Relaxed surfaces of NaSnCuBeS4 (I-4)

Miller indices refer to the conventional cell with roughly a = 5.7 Å, c = 10.2 Å. A slab's termination, or an adsorbate's site, needn't be the most stable one. Unless it was free, the lattice is the bulk crystal's, which may come from another functional.

A (101) slab (3 Be, 3 Cu, 3 Na, 12 S and 3 Sn atoms), relaxed in r2SCAN with the first 10 atoms held:
24
Lattice="5.6098 0 0 -2.8049 5.9316 0 0 0 28.985" pbc="T T F"
S 1.403 5.384 11.689
Na 2.805 3.279 12.353
S 1.224 1.258 12.86
Cu 0 5.582 13.589
S -1.403 3.889 14.475
Sn 0 1.953 14.824
S 1.581 5.863 15.332
Be 2.805 4.255 16.06
S 1.403 2.732 16.632
Na 2.805 0.626 17.296
Na 4.906 0.903 7.855
S 1.419 4.055 7.903
Cu 2.471 2.513 9.185
S 1.371 0.541 9.473
Sn 0.098 4.594 9.825
S -1.178 2.555 10.28
Be 0.042 0.915 11.167
S -1.657 4.583 17.767
Cu 0.01 3.069 18.532
S 4.281 1.346 19.368
Sn 2.788 5.244 19.839
Be 2.51 1.562 20.378
S 1.43 3.314 20.351
S -1.103 5.91 21.316
